Relaxed structures from a DFT study of an adlayer of NH3 on Si-terminated NiSi2(111)

They can include metastable forms and reference structures, such as a clean host or a free molecule. Learned potentials proposed many of the starting structures, and made any amorphous part.

A slab (H3NNi36Si72), relaxed in rev-vdW-DF2 with the first 54 atoms held:
112
Lattice="11.5344 0 0 -5.7672 9.9891 0 0 0 27.5" pbc="T T F"
Si 0 2.22 6
Si 3.845 2.22 6
Si 7.69 2.22 6
Si -1.922 5.55 6
Si 1.922 5.55 6
Si 5.767 5.55 6
Si -3.845 8.879 6
Si 0 8.879 6
Si 3.845 8.879 6
Ni 1.922 1.11 6.785
Ni 5.767 1.11 6.785
Ni 9.612 1.11 6.785
Ni 0 4.44 6.785
Ni 3.845 4.44 6.785
Ni 7.69 4.44 6.785
Ni -1.922 7.769 6.785
Ni 1.922 7.769 6.785
Ni 5.767 7.769 6.785
Si 0 0 7.57
Si 3.845 0 7.57
Si 7.69 0 7.57
Si -1.922 3.33 7.57
Si 1.922 3.33 7.57
Si 5.767 3.33 7.57
Si -3.845 6.659 7.57
Si 0 6.659 7.57
Si 3.845 6.659 7.57
Si 1.922 1.11 9.139
Si 5.767 1.11 9.139
Si 9.612 1.11 9.139
Si 0 4.44 9.139
Si 3.845 4.44 9.139
Si 7.69 4.44 9.139
Si -1.922 7.769 9.139
Si 1.922 7.769 9.139
Si 5.767 7.769 9.139
Ni 0 0 9.924
Ni 3.845 0 9.924
Ni 7.69 0 9.924
Ni -1.922 3.33 9.924
Ni 1.922 3.33 9.924
Ni 5.767 3.33 9.924
Ni -3.845 6.659 9.924
Ni 0 6.659 9.924
Ni 3.845 6.659 9.924
Si 0 2.22 10.709
Si 3.845 2.22 10.709
Si 7.69 2.22 10.709
Si -1.922 5.55 10.709
Si 1.922 5.55 10.709
Si 5.767 5.55 10.709
Si -3.845 8.879 10.709
Si 0 8.879 10.709
Si 3.845 8.879 10.709
Si -1.887 3.311 12.271
Si 1.954 3.31 12.272
Si 5.801 3.31 12.274
Si -3.81 6.641 12.272
Si 0.034 6.64 12.27
Si 3.878 6.642 12.272
Si -5.733 9.97 12.275
Si -1.889 9.968 12.272
Si 1.957 9.968 12.271
Ni 0.036 2.201 13.066
Ni 3.878 2.196 13.061
Ni 7.729 2.197 13.061
Ni -1.883 5.53 13.065
Ni 1.956 5.53 13.064
Ni 5.804 5.532 13.061
Ni -3.806 8.857 13.066
Ni 0.037 8.854 13.065
Ni 3.879 8.857 13.066
Si 1.957 1.085 13.85
Si 5.807 1.086 13.835
Si 9.656 1.084 13.848
Si 3.883 4.417 13.834
Si 7.73 4.417 13.835
Si 5.806 7.752 13.85
Si 0.039 4.418 13.854
Si -1.883 7.747 13.854
Si 1.961 7.746 13.854
Si 0.057 2.195 15.449
Si 3.873 2.171 15.44
Si 7.775 2.171 15.438
Si -1.871 5.514 15.442
Si 1.983 5.514 15.442
Si 5.823 5.55 15.44
Si -3.783 8.843 15.45
Si 3.895 8.842 15.449
Si 0.056 8.853 15.443
Ni 5.824 1.085 16.135
Ni 3.907 4.403 16.134
Ni 7.74 4.403 16.135
Ni 1.97 1.073 16.163
Ni 9.677 1.072 16.16
Ni 0.057 4.41 16.166
Ni -1.863 7.735 16.166
Ni 1.977 7.735 16.166
Ni 5.823 7.746 16.163
Si 5.824 3.297 16.79
Si -1.877 3.302 16.9
Si 1.989 3.302 16.902
Si -3.791 6.616 16.902
Si 0.056 6.627 16.862
Si 3.902 6.616 16.902
Si -5.711 9.957 16.872
Si -1.858 9.964 16.902
Si 1.969 9.963 16.9
N 5.815 3.303 18.777
H 4.977 2.819 19.128
H 6.653 2.823 19.135
H 5.811 4.272 19.127

A slab (H3NNi36Si72), relaxed in rev-vdW-DF2 with the first 54 atoms held:
112
Lattice="11.5344 0 0 -5.7672 9.9891 0 0 0 27.5" pbc="T T F"
Si 0 2.22 6
Si 3.845 2.22 6
Si 7.69 2.22 6
Si -1.922 5.55 6
Si 1.922 5.55 6
Si 5.767 5.55 6
Si -3.845 8.879 6
Si 0 8.879 6
Si 3.845 8.879 6
Ni 1.922 1.11 6.785
Ni 5.767 1.11 6.785
Ni 9.612 1.11 6.785
Ni 0 4.44 6.785
Ni 3.845 4.44 6.785
Ni 7.69 4.44 6.785
Ni -1.922 7.769 6.785
Ni 1.922 7.769 6.785
Ni 5.767 7.769 6.785
Si 0 0 7.57
Si 3.845 0 7.57
Si 7.69 0 7.57
Si -1.922 3.33 7.57
Si 1.922 3.33 7.57
Si 5.767 3.33 7.57
Si -3.845 6.659 7.57
Si 0 6.659 7.57
Si 3.845 6.659 7.57
Si 1.922 1.11 9.139
Si 5.767 1.11 9.139
Si 9.612 1.11 9.139
Si 0 4.44 9.139
Si 3.845 4.44 9.139
Si 7.69 4.44 9.139
Si -1.922 7.769 9.139
Si 1.922 7.769 9.139
Si 5.767 7.769 9.139
Ni 0 0 9.924
Ni 3.845 0 9.924
Ni 7.69 0 9.924
Ni -1.922 3.33 9.924
Ni 1.922 3.33 9.924
Ni 5.767 3.33 9.924
Ni -3.845 6.659 9.924
Ni 0 6.659 9.924
Ni 3.845 6.659 9.924
Si 0 2.22 10.709
Si 3.845 2.22 10.709
Si 7.69 2.22 10.709
Si -1.922 5.55 10.709
Si 1.922 5.55 10.709
Si 5.767 5.55 10.709
Si -3.845 8.879 10.709
Si 0 8.879 10.709
Si 3.845 8.879 10.709
Si -1.889 3.31 12.275
Si 1.956 3.308 12.272
Si 5.802 3.308 12.272
Si -3.809 6.64 12.271
Si 0.032 6.64 12.272
Si 3.878 6.64 12.274
Si -5.732 9.971 12.272
Si -1.889 9.97 12.27
Si 1.955 9.971 12.272
Ni 0.038 2.197 13.066
Ni 3.881 2.195 13.065
Ni 7.724 2.198 13.066
Ni -1.886 5.531 13.066
Ni 1.955 5.526 13.061
Ni 5.806 5.527 13.061
Ni -3.805 8.86 13.065
Ni 0.033 8.86 13.064
Ni 3.881 8.862 13.061
Si 9.651 1.093 13.85
Si 0.034 4.414 13.849
Si 3.884 4.416 13.835
Si 7.733 4.414 13.848
Si 1.96 7.748 13.834
Si 5.807 7.747 13.835
Si 1.961 1.087 13.854
Si 5.806 1.087 13.854
Si -1.884 7.747 13.854
Si 3.9 2.194 15.443
Si 7.739 2.183 15.449
Si -1.866 5.525 15.449
Si 1.95 5.501 15.439
Si 5.852 5.501 15.438
Si -3.795 8.844 15.443
Si 0.06 8.845 15.442
Si 3.9 8.88 15.439
Si 0.061 2.184 15.45
Ni 3.902 4.415 16.134
Ni 1.984 7.733 16.133
Ni 5.817 7.732 16.135
Ni 1.981 1.076 16.166
Ni 5.821 1.076 16.166
Ni 9.668 1.087 16.163
Ni 0.048 4.403 16.163
Ni 7.755 4.402 16.16
Ni -1.867 7.739 16.166
Si 3.901 6.627 16.788
Si -1.867 3.298 16.873
Si 1.987 3.305 16.902
Si 5.814 3.304 16.9
Si -3.8 6.631 16.9
Si 0.065 6.632 16.901
Si -5.714 9.945 16.902
Si 1.979 9.946 16.901
Si -1.867 9.957 16.862
N 3.884 6.632 18.776
H 3.061 6.12 19.122
H 4.736 6.179 19.137
H 3.846 7.6 19.126

A slab (H12N4Ni36Si72), relaxed in rev-vdW-DF2 with the first 54 atoms held:
124
Lattice="11.5344 0 0 -5.7672 9.9891 0 0 0 27.5" pbc="T T F"
Si 0 2.22 6
Si 3.845 2.22 6
Si 7.69 2.22 6
Si -1.922 5.55 6
Si 1.922 5.55 6
Si 5.767 5.55 6
Si -3.845 8.879 6
Si 0 8.879 6
Si 3.845 8.879 6
Ni 1.922 1.11 6.785
Ni 5.767 1.11 6.785
Ni 9.612 1.11 6.785
Ni 0 4.44 6.785
Ni 3.845 4.44 6.785
Ni 7.69 4.44 6.785
Ni -1.922 7.769 6.785
Ni 1.922 7.769 6.785
Ni 5.767 7.769 6.785
Si 0 0 7.57
Si 3.845 0 7.57
Si 7.69 0 7.57
Si -1.922 3.33 7.57
Si 1.922 3.33 7.57
Si 5.767 3.33 7.57
Si -3.845 6.659 7.57
Si 0 6.659 7.57
Si 3.845 6.659 7.57
Si 1.922 1.11 9.139
Si 5.767 1.11 9.139
Si 9.612 1.11 9.139
Si 0 4.44 9.139
Si 3.845 4.44 9.139
Si 7.69 4.44 9.139
Si -1.922 7.769 9.139
Si 1.922 7.769 9.139
Si 5.767 7.769 9.139
Ni 0 0 9.924
Ni 3.845 0 9.924
Ni 7.69 0 9.924
Ni -1.922 3.33 9.924
Ni 1.922 3.33 9.924
Ni 5.767 3.33 9.924
Ni -3.845 6.659 9.924
Ni 0 6.659 9.924
Ni 3.845 6.659 9.924
Si 0 2.22 10.709
Si 3.845 2.22 10.709
Si 7.69 2.22 10.709
Si -1.922 5.55 10.709
Si 1.922 5.55 10.709
Si 5.767 5.55 10.709
Si -3.845 8.879 10.709
Si 0 8.879 10.709
Si 3.845 8.879 10.709
Si -1.89 3.311 12.274
Si 1.965 3.307 12.278
Si 5.809 3.318 12.275
Si 0.034 6.629 12.274
Si 3.878 6.641 12.274
Si -3.814 6.652 12.279
Si -5.744 9.974 12.274
Si -1.889 9.971 12.278
Si 1.946 9.963 12.278
Ni 0.038 2.205 13.054
Ni 3.902 2.201 13.058
Ni 7.727 2.194 13.053
Ni -1.894 5.529 13.054
Ni 1.965 5.522 13.064
Ni 5.805 5.54 13.063
Ni 0.025 8.838 13.057
Ni -3.82 8.878 13.057
Ni 3.87 8.857 13.064
Si 1.968 1.108 13.846
Si 5.819 1.07 13.845
Si 9.656 1.088 13.827
Si 0.036 4.424 13.826
Si 3.891 4.419 13.835
Si 7.723 4.412 13.826
Si -1.905 7.744 13.847
Si 1.957 7.74 13.834
Si 5.801 7.754 13.835
Si 0.033 2.18 15.44
Si 3.966 2.198 15.442
Si 7.747 2.212 15.44
Si -1.85 5.503 15.442
Si 0.033 8.785 15.438
Si -3.832 8.901 15.44
Si 1.981 5.537 15.452
Si 5.803 5.512 15.454
Si 3.916 8.835 15.453
Ni 9.675 1.077 16.12
Ni 0.052 4.414 16.119
Ni 3.911 4.401 16.138
Ni 7.741 4.401 16.118
Ni 1.968 7.731 16.137
Ni 5.824 7.751 16.138
Ni 5.851 1.031 16.152
Ni 2.004 1.124 16.152
Ni -1.917 7.737 16.154
Si 1.978 3.322 16.795
Si -3.809 6.615 16.794
Si 2 9.945 16.793
Si -1.866 9.956 16.818
Si -1.868 3.298 16.936
Si 5.825 3.266 16.976
Si 0.031 6.64 16.972
Si 3.901 6.628 16.952
Si -5.687 9.975 16.974
N 1.859 3.763 18.754
H 1.641 4.773 18.794
H 6.646 5.601 18.799
N 7.408 6.298 18.753
H 3.402 9.486 18.802
N 2.424 9.82 18.754
N 3.889 0.002 18.854
H 8.145 0.761 19.191
H 4.327 0.879 19.172
H 1.083 3.248 19.192
H -3.288 5.889 19.189
H 7.116 7.153 19.248
H -1.349 9.183 19.213
H 1.815 9.15 19.245
H -2.855 9.947 19.183
H 2.745 3.588 19.251

A slab (H12N4Ni36Si72), relaxed in rev-vdW-DF2 with the first 54 atoms held:
124
Lattice="11.5344 0 0 -5.7672 9.9891 0 0 0 27.5" pbc="T T F"
Si 0 2.22 6
Si 3.845 2.22 6
Si 7.69 2.22 6
Si -1.922 5.55 6
Si 1.922 5.55 6
Si 5.767 5.55 6
Si -3.845 8.879 6
Si 0 8.879 6
Si 3.845 8.879 6
Ni 1.922 1.11 6.785
Ni 5.767 1.11 6.785
Ni 9.612 1.11 6.785
Ni 0 4.44 6.785
Ni 3.845 4.44 6.785
Ni 7.69 4.44 6.785
Ni -1.922 7.769 6.785
Ni 1.922 7.769 6.785
Ni 5.767 7.769 6.785
Si 0 0 7.57
Si 3.845 0 7.57
Si 7.69 0 7.57
Si -1.922 3.33 7.57
Si 1.922 3.33 7.57
Si 5.767 3.33 7.57
Si -3.845 6.659 7.57
Si 0 6.659 7.57
Si 3.845 6.659 7.57
Si 1.922 1.11 9.139
Si 5.767 1.11 9.139
Si 9.612 1.11 9.139
Si 0 4.44 9.139
Si 3.845 4.44 9.139
Si 7.69 4.44 9.139
Si -1.922 7.769 9.139
Si 1.922 7.769 9.139
Si 5.767 7.769 9.139
Ni 0 0 9.924
Ni 3.845 0 9.924
Ni 7.69 0 9.924
Ni -1.922 3.33 9.924
Ni 1.922 3.33 9.924
Ni 5.767 3.33 9.924
Ni -3.845 6.659 9.924
Ni 0 6.659 9.924
Ni 3.845 6.659 9.924
Si 0 2.22 10.709
Si 3.845 2.22 10.709
Si 7.69 2.22 10.709
Si -1.922 5.55 10.709
Si 1.922 5.55 10.709
Si 5.767 5.55 10.709
Si -3.845 8.879 10.709
Si 0 8.879 10.709
Si 3.845 8.879 10.709
Si -1.896 3.316 12.276
Si 1.96 3.317 12.276
Si 5.799 3.3 12.276
Si -3.816 6.641 12.278
Si 0.032 6.628 12.271
Si 3.88 6.642 12.277
Si -5.733 9.986 12.276
Si -1.893 9.958 12.278
Si 1.956 9.959 12.277
Ni 0.034 8.838 13.045
Ni 0.035 2.228 13.056
Ni 3.881 2.184 13.058
Ni 7.721 2.184 13.057
Ni -1.891 5.534 13.07
Ni 1.961 5.534 13.071
Ni 5.801 5.519 13.054
Ni -3.822 8.86 13.062
Ni 3.892 8.863 13.061
Si 1.947 1.095 13.82
Si 5.805 1.071 13.85
Si 9.661 1.097 13.819
Si 3.88 4.404 13.815
Si 7.728 4.405 13.812
Si 0.038 4.435 13.861
Si 5.804 7.728 13.858
Si -1.893 7.75 13.852
Si 1.969 7.751 13.851
Si 0.054 2.223 15.449
Si 3.906 2.194 15.448
Si 7.732 2.193 15.445
Si 5.821 5.462 15.442
Si 0.053 8.8 15.417
Si -3.835 8.875 15.445
Si 3.942 8.875 15.442
Si -1.847 5.522 15.46
Si 1.956 5.523 15.46
Ni 5.82 1.048 16.15
Ni 1.957 1.088 16.111
Ni 9.685 1.089 16.111
Ni 3.891 4.393 16.101
Ni 7.753 4.392 16.097
Ni 0.056 4.445 16.186
Ni 5.821 7.694 16.182
Ni -1.89 7.761 16.164
Ni 2.001 7.763 16.162
Si -3.782 6.613 16.813
Si 3.89 6.613 16.818
Si -1.871 9.969 16.825
Si 1.98 9.97 16.824
Si -1.871 3.296 16.916
Si 1.979 3.295 16.918
Si 5.823 3.289 16.99
Si 0.057 6.674 16.979
Si -5.715 9.946 16.96
N 3.507 0.328 18.786
N 8.123 0.336 18.787
N 3.684 6.128 18.779
N 7.915 6.123 18.772
H 2.508 0.12 18.949
H 3.641 1.341 18.936
H 7.989 1.349 18.931
H 7.302 5.306 18.932
H -2.643 5.818 18.915
H 2.703 5.83 18.896
H 9.12 0.127 18.958
H 4.289 5.309 18.958
H -3.844 6.885 19.427
H 3.894 6.891 19.437
H -1.664 9.785 19.434
H 1.753 9.797 19.433

A slab (H12N4Ni36Si72), relaxed in rev-vdW-DF2 with the first 54 atoms held:
124
Lattice="11.5344 0 0 -5.7672 9.9891 0 0 0 27.5" pbc="T T F"
Si 0 2.22 6
Si 3.845 2.22 6
Si 7.69 2.22 6
Si -1.922 5.55 6
Si 1.922 5.55 6
Si 5.767 5.55 6
Si -3.845 8.879 6
Si 0 8.879 6
Si 3.845 8.879 6
Ni 1.922 1.11 6.785
Ni 5.767 1.11 6.785
Ni 9.612 1.11 6.785
Ni 0 4.44 6.785
Ni 3.845 4.44 6.785
Ni 7.69 4.44 6.785
Ni -1.922 7.769 6.785
Ni 1.922 7.769 6.785
Ni 5.767 7.769 6.785
Si 0 0 7.57
Si 3.845 0 7.57
Si 7.69 0 7.57
Si -1.922 3.33 7.57
Si 1.922 3.33 7.57
Si 5.767 3.33 7.57
Si -3.845 6.659 7.57
Si 0 6.659 7.57
Si 3.845 6.659 7.57
Si 1.922 1.11 9.139
Si 5.767 1.11 9.139
Si 9.612 1.11 9.139
Si 0 4.44 9.139
Si 3.845 4.44 9.139
Si 7.69 4.44 9.139
Si -1.922 7.769 9.139
Si 1.922 7.769 9.139
Si 5.767 7.769 9.139
Ni 0 0 9.924
Ni 3.845 0 9.924
Ni 7.69 0 9.924
Ni -1.922 3.33 9.924
Ni 1.922 3.33 9.924
Ni 5.767 3.33 9.924
Ni -3.845 6.659 9.924
Ni 0 6.659 9.924
Ni 3.845 6.659 9.924
Si 0 2.22 10.709
Si 3.845 2.22 10.709
Si 7.69 2.22 10.709
Si -1.922 5.55 10.709
Si 1.922 5.55 10.709
Si 5.767 5.55 10.709
Si -3.845 8.879 10.709
Si 0 8.879 10.709
Si 3.845 8.879 10.709
Si -1.887 3.307 12.277
Si 1.963 3.306 12.278
Si 5.805 3.317 12.272
Si -3.821 6.645 12.277
Si 0.037 6.641 12.277
Si 3.877 6.642 12.276
Si -5.736 9.97 12.276
Si -1.892 9.962 12.273
Si 1.955 9.97 12.276
Ni 3.897 2.189 13.031
Ni -1.891 5.531 13.04
Ni 0.043 2.198 13.064
Ni 7.724 2.196 13.065
Ni 1.963 5.523 13.064
Ni 5.794 5.537 13.073
Ni -3.821 8.862 13.073
Ni 0.038 8.861 13.066
Ni 3.881 8.859 13.063
Si 9.655 1.086 13.828
Si 0.032 4.421 13.819
Si 7.726 4.423 13.817
Si -1.89 7.746 13.817
Si 1.965 7.743 13.827
Si 1.972 1.093 13.855
Si 5.814 1.083 13.895
Si 3.884 4.405 13.855
Si 5.801 7.75 13.861
Si 3.915 2.179 15.396
Si 7.762 2.214 15.447
Si -1.871 5.52 15.429
Si 0.042 8.819 15.449
Si 0.042 2.181 15.453
Si 1.977 5.533 15.452
Si 5.803 5.541 15.464
Si 3.917 8.838 15.453
Si -3.82 8.852 15.464
Ni 9.667 1.083 16.123
Ni 0.044 4.415 16.108
Ni 7.736 4.418 16.107
Ni -1.88 7.739 16.107
Ni 1.975 7.736 16.121
Ni 1.998 1.097 16.165
Ni 5.836 1.071 16.235
Ni 3.893 4.38 16.165
Ni 5.811 7.744 16.18
Si 1.97 3.302 16.836
Si 1.997 9.947 16.821
Si -1.878 3.302 16.932
Si 5.816 3.302 16.871
Si -3.782 6.623 16.907
Si 0.048 6.634 16.933
Si -1.873 9.96 16.871
Si 3.884 6.604 16.958
Si -5.7 9.983 16.96
H 3.417 9.194 18.73
N 1.497 3.568 18.788
N 6.199 3.818 18.815
N -2.119 9.37 18.815
N 2.488 9.651 18.756
H 0.567 3.144 18.932
H 1.4 4.585 18.938
H 6.065 4.841 18.867
H -3.071 8.973 18.872
H 7.197 3.627 19
H -1.452 8.602 18.995
H 1.825 9.015 19.22
H 8.344 0.546 19.274
H 3.753 0.128 19.516
H 2.172 3.175 19.459
H 5.603 3.357 19.516

A slab (H15N5Ni36Si72), relaxed in rev-vdW-DF2 with the first 54 atoms held:
128
Lattice="11.5344 0 0 -5.7672 9.9891 0 0 0 27.5" pbc="T T F"
Si 0 2.22 6
Si 3.845 2.22 6
Si 7.69 2.22 6
Si -1.922 5.55 6
Si 1.922 5.55 6
Si 5.767 5.55 6
Si -3.845 8.879 6
Si 0 8.879 6
Si 3.845 8.879 6
Ni 1.922 1.11 6.785
Ni 5.767 1.11 6.785
Ni 9.612 1.11 6.785
Ni 0 4.44 6.785
Ni 3.845 4.44 6.785
Ni 7.69 4.44 6.785
Ni -1.922 7.769 6.785
Ni 1.922 7.769 6.785
Ni 5.767 7.769 6.785
Si 0 0 7.57
Si 3.845 0 7.57
Si 7.69 0 7.57
Si -1.922 3.33 7.57
Si 1.922 3.33 7.57
Si 5.767 3.33 7.57
Si -3.845 6.659 7.57
Si 0 6.659 7.57
Si 3.845 6.659 7.57
Si 1.922 1.11 9.139
Si 5.767 1.11 9.139
Si 9.612 1.11 9.139
Si 0 4.44 9.139
Si 3.845 4.44 9.139
Si 7.69 4.44 9.139
Si -1.922 7.769 9.139
Si 1.922 7.769 9.139
Si 5.767 7.769 9.139
Ni 0 0 9.924
Ni 3.845 0 9.924
Ni 7.69 0 9.924
Ni -1.922 3.33 9.924
Ni 1.922 3.33 9.924
Ni 5.767 3.33 9.924
Ni -3.845 6.659 9.924
Ni 0 6.659 9.924
Ni 3.845 6.659 9.924
Si 0 2.22 10.709
Si 3.845 2.22 10.709
Si 7.69 2.22 10.709
Si -1.922 5.55 10.709
Si 1.922 5.55 10.709
Si 5.767 5.55 10.709
Si -3.845 8.879 10.709
Si 0 8.879 10.709
Si 3.845 8.879 10.709
Si -1.891 3.311 12.276
Si 1.965 3.321 12.28
Si 5.808 3.304 12.277
Si -3.826 6.645 12.28
Si 0.022 6.636 12.276
Si 3.877 6.643 12.277
Si -5.733 9.983 12.277
Si -1.891 9.97 12.279
Si 1.957 9.958 12.279
Ni 0.045 2.219 13.057
Ni 3.891 2.201 13.054
Ni 7.733 2.183 13.057
Ni -1.908 5.53 13.058
Ni 1.954 5.545 13.062
Ni 5.792 5.519 13.061
Ni 0.029 8.848 13.052
Ni -3.818 8.868 13.052
Ni 3.892 8.859 13.063
Si 1.962 1.098 13.836
Si 5.813 1.081 13.838
Si 9.668 1.091 13.818
Si 0.028 4.436 13.817
Si 3.868 4.418 13.848
Si 7.717 4.402 13.816
Si -1.895 7.745 13.838
Si 5.81 7.735 13.846
Si 1.966 7.761 13.847
Si 0.046 2.198 15.449
Si 3.945 2.204 15.436
Si 7.751 2.191 15.448
Si -1.872 5.509 15.447
Si 0.042 8.8 15.433
Si -3.831 8.885 15.435
Si 5.808 5.462 15.451
Si 1.934 5.562 15.451
Si 3.955 8.867 15.453
Ni 1.992 1.099 16.136
Ni 5.829 1.053 16.138
Ni 9.699 1.077 16.109
Ni 0.042 4.442 16.108
Ni 7.725 4.381 16.105
Ni -1.893 7.742 16.14
Ni 3.858 4.41 16.162
Ni 5.842 7.702 16.159
Ni 1.998 7.777 16.161
Si 1.955 3.298 16.819
Si -3.778 6.61 16.816
Si 3.9 6.628 16.812
Si -1.868 9.957 16.808
Si 1.987 9.979 16.822
Si -1.868 3.302 16.946
Si 5.804 3.284 17.001
Si 0.056 6.653 16.998
Si -5.693 9.947 17.004
N 8.09 0.454 18.778
N 1.396 3.371 18.774
N 7.948 6.088 18.773
N 3.879 6.655 18.843
N -1.892 9.975 18.841
H 7.907 1.468 18.854
H 0.618 2.697 18.868
H 7.3 5.301 18.949
H -2.625 5.723 18.871
H 9.096 0.306 18.966
H 1.012 4.314 18.953
H 4.242 0.89 19.175
H 4.352 5.813 19.203
H 2.898 6.673 19.164
H 4.371 7.501 19.169
H -1.301 9.207 19.196
H -2.863 9.849 19.167
H 2.135 3.14 19.454
H -3.738 6.849 19.45
H 1.74 9.935 19.459

A slab (H15N5Ni36Si72), relaxed in rev-vdW-DF2 with the first 54 atoms held:
128
Lattice="11.5344 0 0 -5.7672 9.9891 0 0 0 27.5" pbc="T T F"
Si 0 2.22 6
Si 3.845 2.22 6
Si 7.69 2.22 6
Si -1.922 5.55 6
Si 1.922 5.55 6
Si 5.767 5.55 6
Si -3.845 8.879 6
Si 0 8.879 6
Si 3.845 8.879 6
Ni 1.922 1.11 6.785
Ni 5.767 1.11 6.785
Ni 9.612 1.11 6.785
Ni 0 4.44 6.785
Ni 3.845 4.44 6.785
Ni 7.69 4.44 6.785
Ni -1.922 7.769 6.785
Ni 1.922 7.769 6.785
Ni 5.767 7.769 6.785
Si 0 0 7.57
Si 3.845 0 7.57
Si 7.69 0 7.57
Si -1.922 3.33 7.57
Si 1.922 3.33 7.57
Si 5.767 3.33 7.57
Si -3.845 6.659 7.57
Si 0 6.659 7.57
Si 3.845 6.659 7.57
Si 1.922 1.11 9.139
Si 5.767 1.11 9.139
Si 9.612 1.11 9.139
Si 0 4.44 9.139
Si 3.845 4.44 9.139
Si 7.69 4.44 9.139
Si -1.922 7.769 9.139
Si 1.922 7.769 9.139
Si 5.767 7.769 9.139
Ni 0 0 9.924
Ni 3.845 0 9.924
Ni 7.69 0 9.924
Ni -1.922 3.33 9.924
Ni 1.922 3.33 9.924
Ni 5.767 3.33 9.924
Ni -3.845 6.659 9.924
Ni 0 6.659 9.924
Ni 3.845 6.659 9.924
Si 0 2.22 10.709
Si 3.845 2.22 10.709
Si 7.69 2.22 10.709
Si -1.922 5.55 10.709
Si 1.922 5.55 10.709
Si 5.767 5.55 10.709
Si -3.845 8.879 10.709
Si 0 8.879 10.709
Si 3.845 8.879 10.709
Si -1.891 3.31 12.279
Si 1.956 3.298 12.279
Si 5.801 3.323 12.277
Si 0.041 6.634 12.277
Si 3.877 6.641 12.276
Si -3.802 6.651 12.28
Si -5.745 9.965 12.276
Si -1.89 9.972 12.277
Si 1.941 9.974 12.28
Ni 0.029 2.188 13.053
Ni 3.892 2.199 13.062
Ni 7.717 2.208 13.052
Ni -1.876 5.53 13.053
Ni 1.966 5.512 13.057
Ni 5.812 5.548 13.057
Ni 0.025 8.849 13.062
Ni -3.814 8.874 13.062
Ni 3.859 8.859 13.057
Si 1.966 1.101 13.847
Si 5.81 1.076 13.847
Si 9.639 1.084 13.838
Si 0.046 4.41 13.838
Si 3.901 4.42 13.818
Si 7.729 4.427 13.836
Si -1.899 7.747 13.847
Si 1.95 7.731 13.816
Si 5.795 7.765 13.817
Si 0.042 2.14 15.433
Si 7.704 2.225 15.435
Si -1.822 5.533 15.436
Si 1.983 5.52 15.448
Si 5.814 5.527 15.448
Si 3.896 8.838 15.447
Si 3.954 2.207 15.452
Si 0.04 8.792 15.452
Si -3.833 8.891 15.451
Ni 9.641 1.082 16.139
Ni 0.062 4.382 16.138
Ni 3.932 4.406 16.109
Ni 7.76 4.428 16.136
Ni 1.957 7.71 16.106
Ni 5.81 7.771 16.108
Ni 5.841 1.042 16.16
Ni 1.999 1.116 16.161
Ni -1.91 7.739 16.161
Si -1.868 3.297 16.808
Si 1.988 3.319 16.821
Si -3.812 6.627 16.819
Si 1.989 9.939 16.817
Si -1.868 9.957 16.812
Si 3.899 6.63 16.945
Si 5.842 3.287 17.003
Si 0.037 6.613 17.001
Si -5.711 9.982 16.998
N -1.889 3.306 18.84
N 2.329 3.771 18.776
N 7.162 6.696 18.774
N 2.18 9.412 18.774
N -1.882 9.967 18.843
H 2.158 4.787 18.859
H 6.38 6.025 18.862
H 1.536 8.622 18.946
H 3.144 9.051 18.872
H 3.333 3.611 18.963
H 6.782 7.64 18.957
H 4.382 0.818 19.178
H -1.298 2.535 19.189
H 8.675 3.178 19.166
H -1.523 4.209 19.179
H -1.409 9.117 19.188
H -2.86 9.982 19.169
H 7.792 0.181 19.454
H 1.742 3.267 19.456
H -3.636 6.457 19.453
